Relaxed structures: I4/mmm TaNi2(001) on Pnma Pd3B(110)

9 cells of TaNi2(001) on 2 of Pd3B(110), with [100] along [1-10]; the film is strained by +3.2% and −0.3% in the plane and −0.8% along its normal. The learned potential PET-MAD placed the film on the substrate, for up to three pairs of terminations. DFT then relaxed up to 6 Å on each side of the interface, with the rest of the substrate held and the rest of the film rigid, and the same atoms of each slab alone.

The interface (24 B, 54 Ni, 72 Pd and 27 Ta atoms), relaxed in r2SCAN+rVV10:
177
Lattice="0 9.3727 0 -9.7034 0 0 0 0 38.4" pbc="T T F"
Pd -8.718 3.731 7.301
Pd -3.866 3.731 7.301
B -7.557 2.156 7.646
B -2.706 2.156 7.646
Pd -8.088 6.48 7.758
Pd -3.236 6.48 7.758
Pd -8.091 0.136 7.873
Pd -3.239 0.136 7.873
Pd -5.655 8.049 7.898
Pd -0.803 8.049 7.898
Pd -5.601 1.644 8.005
Pd -0.749 1.644 8.005
Pd -6.324 4.351 8.425
Pd -1.472 4.351 8.425
B -5.12 6.129 8.407
B -0.269 6.129 8.407
B -9.364 0.459 9.566
B -4.513 0.459 9.566
Pd -8.148 2.288 9.59
Pd -3.296 2.288 9.59
Pd -8.903 4.946 9.953
Pd -4.051 4.946 9.953
Pd -6.413 6.507 10.102
Pd -1.562 6.507 10.102
Pd -8.826 7.854 10.098
Pd -3.974 7.854 10.098
Pd -6.477 0.032 10.257
Pd -1.625 0.032 10.257
B -6.919 4.48 10.534
B -2.067 4.48 10.534
Pd -5.715 2.717 10.741
Pd -0.864 2.717 10.741
Pd -8.849 0.675 11.698
Pd -3.997 0.675 11.698
B -7.59 8.278 11.828
B -2.739 8.278 11.828
Pd -8.044 3.393 12.172
Pd -3.193 3.393 12.172
Pd -5.698 4.93 12.309
Pd -0.847 4.93 12.309
Pd -8.124 6.258 12.319
Pd -3.272 6.258 12.319
Pd -5.614 7.816 12.483
Pd -0.762 7.816 12.483
B -5.167 2.894 12.811
B -0.315 2.894 12.811
Pd -6.431 1.124 12.942
Pd -1.579 1.124 12.942
Pd -8.124 8.466 13.908
Pd -3.272 8.466 13.908
B -9.388 6.696 14.04
B -4.537 6.696 14.04
Pd -8.941 1.774 14.367
Pd -4.09 1.774 14.367
Pd -1.609 3.329 14.515
Pd -8.875 4.639 14.533
Pd -6.422 3.322 14.558
Pd -4.017 4.671 14.561
Pd -6.492 6.21 14.7
Pd -1.667 6.191 14.663
B -2.162 1.261 15.003
B -6.919 1.328 15.065
Pd -0.841 8.917 15.139
Pd -5.668 8.923 15.172
Pd -8.819 6.833 16.075
B -7.596 5.058 16.226
Pd -4.029 6.842 16.176
B -2.753 5.097 16.323
Pd -8.025 0.151 16.479
Pd -3.252 0.203 16.656
Pd -0.968 1.781 16.687
Pd -8.148 3.066 16.75
Pd -3.325 3.119 16.814
Pd -5.713 1.687 16.918
Pd -5.641 4.599 16.95
Pd -0.83 4.589 16.932
Pd -1.572 7.277 17.176
B -0.367 9.198 17.228
B -5.219 9.066 17.311
Pd -6.442 7.357 17.375
Pd -8.134 5.303 18.34
Pd -3.241 5.225 18.539
Pd -8.988 7.907 18.599
Pd -8.988 1.293 18.692
B -4.879 3.714 18.744
B -8.969 3.415 18.763
B -2.277 7.222 19.039
Pd -4.152 8.093 18.963
Pd -1.688 9.328 18.976
Pd -6.591 0.045 19.141
Pd -3.938 1.948 19.255
Pd -6.84 2.907 19.321
Pd -1.257 3.006 19.27
Pd -5.727 5.771 19.437
B -7.11 7.406 19.545
Pd -0.764 5.814 19.552
Ni -8.749 4.105 20.754
Ni -5.152 3.93 20.876
Ni -8.702 7.338 20.941
Ni -2.276 7.447 20.943
Ni -8.68 1.147 20.997
Ni -5.477 1.144 21.037
Ni -2.159 1.177 21.003
Ni -2.413 4.361 20.97
Ni -5.547 7.648 20.991
Ta -7.063 5.792 21.996
Ta -7.048 2.714 22.145
Ta -0.633 2.747 22.127
Ta -3.93 5.878 22.119
Ta -0.651 5.806 22.168
Ta -0.605 8.942 22.165
Ta -7.148 8.983 22.206
Ta -3.842 8.991 22.185
Ta -3.771 2.639 22.261
Ni -8.671 4.289 23.377
Ni -5.463 4.281 23.401
Ni -8.661 7.301 23.43
Ni -5.539 7.395 23.447
Ni -5.505 1.132 23.506
Ni -2.124 1.103 23.499
Ni -8.764 1.214 23.474
Ni -2.287 4.329 23.463
Ni -2.24 7.375 23.451
Ni -7.089 2.727 24.73
Ni -0.634 2.778 24.72
Ni -7.065 5.795 24.697
Ni -0.615 5.823 24.741
Ni -3.886 5.85 24.713
Ni -0.576 8.899 24.719
Ni -7.132 8.967 24.739
Ni -3.85 8.954 24.722
Ni -3.847 2.695 24.753
Ta -8.707 1.145 26.022
Ta -5.472 1.145 26.022
Ta -2.238 1.145 26.022
Ta -8.707 4.269 26.022
Ta -5.472 4.269 26.022
Ta -2.238 4.269 26.022
Ta -8.707 7.393 26.022
Ta -5.472 7.393 26.022
Ta -2.238 7.393 26.022
Ni -7.092 2.708 27.316
Ni -3.857 2.708 27.316
Ni -0.623 2.708 27.316
Ni -7.092 5.832 27.316
Ni -3.857 5.832 27.316
Ni -0.623 5.832 27.316
Ni -7.092 8.956 27.316
Ni -3.857 8.956 27.316
Ni -0.623 8.956 27.316
Ni -8.709 1.146 28.573
Ni -5.475 1.146 28.573
Ni -2.24 1.146 28.573
Ni -8.709 4.27 28.573
Ni -5.475 4.27 28.573
Ni -2.24 4.27 28.573
Ni -8.709 7.394 28.573
Ni -5.475 7.394 28.573
Ni -2.24 7.394 28.573
Ta -7.095 2.704 29.906
Ta -3.86 2.704 29.906
Ta -0.626 2.704 29.906
Ta -7.095 5.828 29.906
Ta -3.86 5.828 29.906
Ta -0.626 5.828 29.906
Ta -7.095 8.952 29.906
Ta -3.86 8.952 29.906
Ta -0.626 8.952 29.906
Ni -8.714 1.143 31.105
Ni -5.479 1.143 31.105
Ni -2.245 1.143 31.105
Ni -8.714 4.268 31.105
Ni -5.479 4.268 31.105
Ni -2.245 4.268 31.105
Ni -8.714 7.392 31.105
Ni -5.479 7.392 31.105
Ni -2.245 7.392 31.105

The strained slab of I4/mmm TaNi2(001) alone (54 Ni and 27 Ta atoms), relaxed in r2SCAN+rVV10:
81
Lattice="0 9.3727 0 -9.7034 0 0 0 0 24" pbc="T T F"
Ni -8.72 1.14 6.923
Ni -5.485 1.14 6.923
Ni -2.251 1.14 6.923
Ni -8.72 4.264 6.923
Ni -5.485 4.264 6.923
Ni -2.251 4.264 6.923
Ni -8.72 7.388 6.923
Ni -5.485 7.388 6.923
Ni -2.251 7.388 6.923
Ta -7.102 2.702 8.134
Ta -3.868 2.702 8.134
Ta -0.633 2.702 8.134
Ta -7.102 5.826 8.134
Ta -3.868 5.826 8.134
Ta -0.633 5.826 8.134
Ta -7.102 8.95 8.134
Ta -3.868 8.95 8.134
Ta -0.633 8.95 8.134
Ni -8.72 1.14 9.441
Ni -5.485 1.14 9.441
Ni -2.251 1.14 9.441
Ni -8.72 4.264 9.441
Ni -5.485 4.264 9.441
Ni -2.251 4.264 9.441
Ni -8.72 7.388 9.441
Ni -5.485 7.388 9.441
Ni -2.251 7.388 9.441
Ni -7.103 2.702 10.705
Ni -3.868 2.702 10.705
Ni -0.634 2.702 10.705
Ni -7.103 5.826 10.705
Ni -3.868 5.826 10.705
Ni -0.634 5.826 10.705
Ni -7.103 8.951 10.705
Ni -3.868 8.951 10.705
Ni -0.634 8.951 10.705
Ta -8.72 1.14 12
Ta -5.485 1.14 12
Ta -2.251 1.14 12
Ta -8.72 4.264 12
Ta -5.485 4.264 12
Ta -2.251 4.264 12
Ta -8.72 7.388 12
Ta -5.485 7.388 12
Ta -2.251 7.388 12
Ni -7.105 2.703 13.295
Ni -3.87 2.703 13.295
Ni -0.636 2.703 13.295
Ni -7.105 5.827 13.295
Ni -3.87 5.827 13.295
Ni -0.636 5.827 13.295
Ni -7.105 8.951 13.295
Ni -3.87 8.951 13.295
Ni -0.636 8.951 13.295
Ni -8.722 1.141 14.552
Ni -5.488 1.141 14.552
Ni -2.253 1.141 14.552
Ni -8.722 4.265 14.552
Ni -5.488 4.265 14.552
Ni -2.253 4.265 14.552
Ni -8.722 7.389 14.552
Ni -5.488 7.389 14.552
Ni -2.253 7.389 14.552
Ta -7.107 2.698 15.885
Ta -3.873 2.698 15.885
Ta -0.639 2.698 15.885
Ta -7.107 5.823 15.885
Ta -3.873 5.823 15.885
Ta -0.639 5.823 15.885
Ta -7.107 8.947 15.885
Ta -3.873 8.947 15.885
Ta -0.639 8.947 15.885
Ni -8.727 1.138 17.084
Ni -5.492 1.138 17.084
Ni -2.258 1.138 17.084
Ni -8.727 4.262 17.084
Ni -5.492 4.262 17.084
Ni -2.258 4.262 17.084
Ni -8.727 7.387 17.084
Ni -5.492 7.387 17.084
Ni -2.258 7.387 17.084

The interface (24 B, 54 Ni, 72 Pd and 27 Ta atoms), relaxed in r2SCAN+rVV10:
177
Lattice="0 9.3727 0 -9.7034 0 0 0 0 38.4" pbc="T T F"
Pd -7.942 6.579 7.391
Pd -3.091 6.579 7.391
Pd -7.864 0.214 7.506
Pd -3.012 0.214 7.506
B -7.224 2.216 7.513
B -2.372 2.216 7.513
Pd -5.494 8.161 7.506
Pd -0.642 8.161 7.506
Pd -5.337 1.649 7.553
Pd -0.485 1.649 7.553
Pd -6.501 4.201 8.036
Pd -1.649 4.201 8.036
B -4.918 6.343 8.19
B -0.066 6.343 8.19
B -9.323 0.425 9.112
B -4.471 0.425 9.112
Pd -8.177 2.327 9.229
Pd -3.325 2.327 9.229
Pd -8.976 4.923 9.509
Pd -4.124 4.923 9.509
Pd -6.409 6.471 9.669
Pd -1.557 6.471 9.669
Pd -8.789 7.854 9.725
Pd -3.937 7.854 9.725
Pd -6.439 0.037 9.896
Pd -1.587 0.037 9.896
B -6.963 4.458 10.109
B -2.112 4.458 10.109
Pd -5.74 2.707 10.361
Pd -0.889 2.707 10.361
Pd -8.841 0.673 11.294
Pd -3.99 0.673 11.294
B -7.57 8.292 11.465
B -2.718 8.292 11.465
Pd -8.059 3.404 11.776
Pd -3.207 3.404 11.776
Pd -5.71 4.926 11.918
Pd -0.859 4.926 11.918
Pd -8.124 6.254 11.927
Pd -3.272 6.254 11.927
Pd -5.606 7.802 12.092
Pd -0.754 7.802 12.092
B -5.167 2.894 12.419
B -0.315 2.894 12.419
Pd -6.431 1.124 12.55
Pd -1.579 1.124 12.55
Pd -8.124 8.466 13.516
Pd -3.272 8.466 13.516
B -9.388 6.696 13.647
B -4.537 6.696 13.647
Pd -8.941 1.774 13.975
Pd -4.09 1.774 13.975
Pd -6.431 3.332 14.139
Pd -1.579 3.332 14.139
Pd -8.857 4.66 14.149
Pd -4.005 4.66 14.149
Pd -6.501 6.224 14.287
Pd -1.648 6.219 14.337
B -6.973 1.288 14.597
B -2.111 1.291 14.633
Pd -5.671 8.912 14.751
Pd -0.818 8.945 14.757
Pd -8.834 6.857 15.701
B -7.548 5.024 15.767
Pd -3.979 6.865 15.76
B -2.755 5.091 15.914
Pd -8.039 0.175 16.13
Pd -3.163 0.134 16.184
Pd -8.153 3.014 16.317
Pd -5.719 1.658 16.399
Pd -0.938 1.752 16.399
Pd -3.282 3.104 16.482
Pd -5.612 4.601 16.514
Pd -0.799 4.593 16.589
Pd -6.401 7.379 16.904
Pd -1.496 7.469 16.938
B -5.097 9.077 16.937
B -0.298 9.238 16.991
B -4.968 3.01 17.798
Pd -8.17 5.22 17.815
Pd -3.066 5.431 18.016
B -9.287 3.447 18.167
Pd -8.814 7.989 18.302
Pd -3.934 1.244 18.532
Pd -8.938 1.413 18.464
Pd -4.204 7.959 18.638
Pd -6.488 0.179 18.738
B -2.274 7.323 18.827
Pd -6.768 3.031 18.879
Pd -1.482 3.008 19.04
Pd -5.587 5.723 18.97
B -6.735 7.534 18.96
Pd -1.465 9.285 19.169
Pd -0.745 6.032 19.34
Pd -4.151 3.57 19.632
Ni -7.853 6.285 19.947
Pd -8.969 4.038 20.398
Ni -9.217 1.322 20.837
Ni -5.795 1.437 20.792
Ni -2.741 1.45 20.804
Ni -2.419 4.729 20.825
Ni -2.611 7.518 20.769
Ni -5.889 7.659 20.776
Ni -9.302 7.936 20.797
Ni -6.107 4.467 20.98
Ta -1.098 2.955 22.015
Ta -4.285 6.037 21.979
Ta -7.494 9.198 21.975
Ta -4.256 9.177 21.974
Ta -7.476 2.826 22.119
Ta -4.283 2.989 22.132
Ta -0.903 6.115 22.082
Ta -1.151 9.25 22.069
Ta -7.508 6.084 22.213
Ni -5.818 1.329 23.342
Ni -9.122 4.422 23.311
Ni -2.639 4.588 23.343
Ni -2.66 7.542 23.305
Ni -5.851 7.655 23.32
Ni -9.166 1.349 23.353
Ni -2.699 1.421 23.351
Ni -5.904 4.502 23.413
Ni -9.122 7.763 23.351
Ni -7.5 2.907 24.636
Ni -1.057 2.945 24.614
Ni -4.293 6.068 24.609
Ni -0.976 6.08 24.63
Ni -7.474 9.211 24.603
Ni -4.224 9.162 24.604
Ni -1.093 9.188 24.638
Ni -4.265 2.966 24.657
Ni -7.534 6.085 24.672
Ta -9.12 1.382 25.922
Ta -5.886 1.382 25.922
Ta -2.651 1.382 25.922
Ta -9.12 4.506 25.922
Ta -5.886 4.506 25.922
Ta -2.651 4.506 25.922
Ta -9.12 7.63 25.922
Ta -5.886 7.63 25.922
Ta -2.651 7.63 25.922
Ni -7.506 2.945 27.217
Ni -4.271 2.945 27.217
Ni -1.037 2.945 27.217
Ni -7.506 6.069 27.217
Ni -4.271 6.069 27.217
Ni -1.037 6.069 27.217
Ni -7.506 9.194 27.217
Ni -4.271 9.194 27.217
Ni -1.037 9.194 27.217
Ni -9.123 1.383 28.474
Ni -5.888 1.383 28.474
Ni -2.654 1.383 28.474
Ni -9.123 4.507 28.474
Ni -5.888 4.507 28.474
Ni -2.654 4.507 28.474
Ni -9.123 7.632 28.474
Ni -5.888 7.632 28.474
Ni -2.654 7.632 28.474
Ta -7.508 2.941 29.807
Ta -4.274 2.941 29.807
Ta -1.039 2.941 29.807
Ta -7.508 6.065 29.807
Ta -4.274 6.065 29.807
Ta -1.039 6.065 29.807
Ta -7.508 9.189 29.807
Ta -4.274 9.189 29.807
Ta -1.039 9.189 29.807
Ni -9.127 1.38 31.006
Ni -5.893 1.38 31.006
Ni -2.658 1.38 31.006
Ni -9.127 4.505 31.006
Ni -5.893 4.505 31.006
Ni -2.658 4.505 31.006
Ni -9.127 7.629 31.006
Ni -5.893 7.629 31.006
Ni -2.658 7.629 31.006

The interface (24 B, 54 Ni, 72 Pd and 27 Ta atoms), relaxed in r2SCAN+rVV10:
177
Lattice="0 9.3727 0 -9.7034 0 0 0 0 38.4" pbc="T T F"
Pd -5.588 5.835 7.044
Pd -0.736 5.835 7.044
Pd -8.718 3.805 7.824
Pd -3.866 3.805 7.824
B -7.47 2.295 8.242
B -2.619 2.295 8.242
Pd -7.963 6.585 8.258
Pd -3.112 6.585 8.258
Pd -7.986 0.211 8.381
Pd -3.134 0.211 8.381
Pd -5.531 1.657 8.516
Pd -0.68 1.657 8.516
Pd -5.558 8.193 8.458
Pd -0.706 8.193 8.458
B -5.024 6.204 8.955
B -0.172 6.204 8.955
Pd -6.363 4.216 9.07
Pd -1.512 4.216 9.07
B -9.356 0.403 10.016
B -4.504 0.403 10.016
Pd -8.183 2.269 10.148
Pd -3.331 2.269 10.148
Pd -8.905 4.964 10.475
Pd -4.053 4.964 10.475
Pd -6.384 6.506 10.606
Pd -1.532 6.506 10.606
Pd -8.787 7.838 10.64
Pd -3.935 7.838 10.64
Pd -6.462 0.042 10.817
Pd -1.61 0.042 10.817
B -6.927 4.495 11.118
B -2.075 4.495 11.118
Pd -5.728 2.695 11.313
Pd -0.876 2.695 11.313
Pd -8.851 0.653 12.232
Pd -3.999 0.653 12.232
B -7.582 8.286 12.379
B -2.731 8.286 12.379
Pd -8.039 3.372 12.693
Pd -3.188 3.372 12.693
Pd -5.698 4.93 12.857
Pd -0.847 4.93 12.857
Pd -8.124 6.258 12.867
Pd -3.272 6.258 12.867
Pd -5.614 7.816 13.031
Pd -0.762 7.816 13.031
B -5.167 2.894 13.359
B -0.315 2.894 13.359
Pd -6.431 1.124 13.49
Pd -1.579 1.124 13.49
Pd -8.124 8.466 14.456
Pd -3.272 8.466 14.456
B -9.388 6.696 14.587
B -4.537 6.696 14.587
Pd -8.896 1.772 14.848
Pd -4.116 1.808 14.912
Pd -1.613 3.382 14.998
Pd -6.418 3.352 15.063
Pd -8.851 4.695 15.088
Pd -4.021 4.71 15.114
Pd -6.514 6.226 15.27
Pd -1.654 6.185 15.334
B -2.158 1.295 15.502
B -6.902 1.324 15.583
Pd -0.888 8.813 15.712
Pd -5.704 8.866 15.728
Pd -8.881 6.881 16.738
B -7.572 5.134 16.844
Pd -3.955 6.865 16.766
Pd -0.833 1.79 17.007
Pd -8.039 0.15 17.067
Pd -3.305 0.212 17.055
Pd -8.074 3.086 17.219
B -2.661 5.25 17.187
Pd -3.241 3.213 17.349
Pd -5.666 1.687 17.359
Pd -5.609 4.601 17.474
Pd -0.66 4.59 17.457
B -0.222 8.64 17.632
B -5.224 9.006 17.821
Pd -6.364 7.173 17.995
Pd -1.693 6.923 18.345
Pd -1.576 0.174 18.962
B -4.797 3.427 19.027
Pd -7.987 5.249 19.041
B -9.13 3.503 19.064
Pd -8.96 1.432 19.26
Pd -1.383 2.933 19.406
Pd -3.599 5.109 19.401
Pd -9.107 7.951 19.481
Pd -4.045 8.081 19.513
Pd -6.664 9.321 19.499
Pd -3.925 1.655 19.626
Pd -6.72 2.785 19.66
B -7.145 7.217 19.945
B -2.049 8.066 20.321
Ni -5.493 6.53 21.017
Ni -8.754 3.514 21.074
Ni -2.067 6.294 21.07
Ni -4.992 3.583 21.159
Ni -8.608 0.333 21.304
Ni -5.181 0.369 21.318
Ni -2.141 0.537 21.265
Ni -8.539 6.351 21.273
Ni -2.282 3.618 21.384
Ta -6.93 1.893 22.333
Ta -6.974 8.136 22.335
Ta -3.686 8.136 22.347
Ta -0.482 8.11 22.338
Ta -6.933 4.938 22.38
Ta -3.732 1.932 22.542
Ta -0.494 1.927 22.453
Ta -0.489 4.983 22.511
Ta -3.76 5.13 22.526
Ni -8.572 0.348 23.728
Ni -5.375 0.272 23.733
Ni -2.078 0.286 23.726
Ni -8.514 3.403 23.689
Ni -5.365 3.453 23.714
Ni -8.528 6.587 23.713
Ni -2.05 6.617 23.703
Ni -5.423 6.653 23.666
Ni -2.127 3.48 23.81
Ni -6.936 1.895 24.983
Ni -3.731 1.877 25.031
Ni -0.491 1.905 24.995
Ni -6.947 5.009 24.975
Ni -0.455 5.013 25.008
Ni -3.751 5.05 25.018
Ni -6.982 8.147 25.001
Ni -3.718 8.108 24.972
Ni -0.465 8.13 24.98
Ta -8.571 0.328 26.29
Ta -5.337 0.328 26.29
Ta -2.103 0.328 26.29
Ta -8.571 3.453 26.29
Ta -5.337 3.453 26.29
Ta -2.103 3.453 26.29
Ta -8.571 6.577 26.29
Ta -5.337 6.577 26.29
Ta -2.103 6.577 26.29
Ni -6.957 1.891 27.585
Ni -3.722 1.891 27.585
Ni -0.488 1.891 27.585
Ni -6.957 5.016 27.585
Ni -3.722 5.016 27.585
Ni -0.488 5.016 27.585
Ni -6.957 8.14 27.585
Ni -3.722 8.14 27.585
Ni -0.488 8.14 27.585
Ni -8.574 0.33 28.842
Ni -5.339 0.33 28.842
Ni -2.105 0.33 28.842
Ni -8.574 3.454 28.842
Ni -5.339 3.454 28.842
Ni -2.105 3.454 28.842
Ni -8.574 6.578 28.842
Ni -5.339 6.578 28.842
Ni -2.105 6.578 28.842
Ta -6.959 1.887 30.175
Ta -3.725 1.887 30.175
Ta -0.49 1.887 30.175
Ta -6.959 5.011 30.175
Ta -3.725 5.011 30.175
Ta -0.49 5.011 30.175
Ta -6.959 8.136 30.175
Ta -3.725 8.136 30.175
Ta -0.49 8.136 30.175
Ni -8.578 0.327 31.374
Ni -5.344 0.327 31.374
Ni -2.109 0.327 31.374
Ni -8.578 3.451 31.374
Ni -5.344 3.451 31.374
Ni -2.109 3.451 31.374
Ni -8.578 6.575 31.374
Ni -5.344 6.575 31.374
Ni -2.109 6.575 31.374
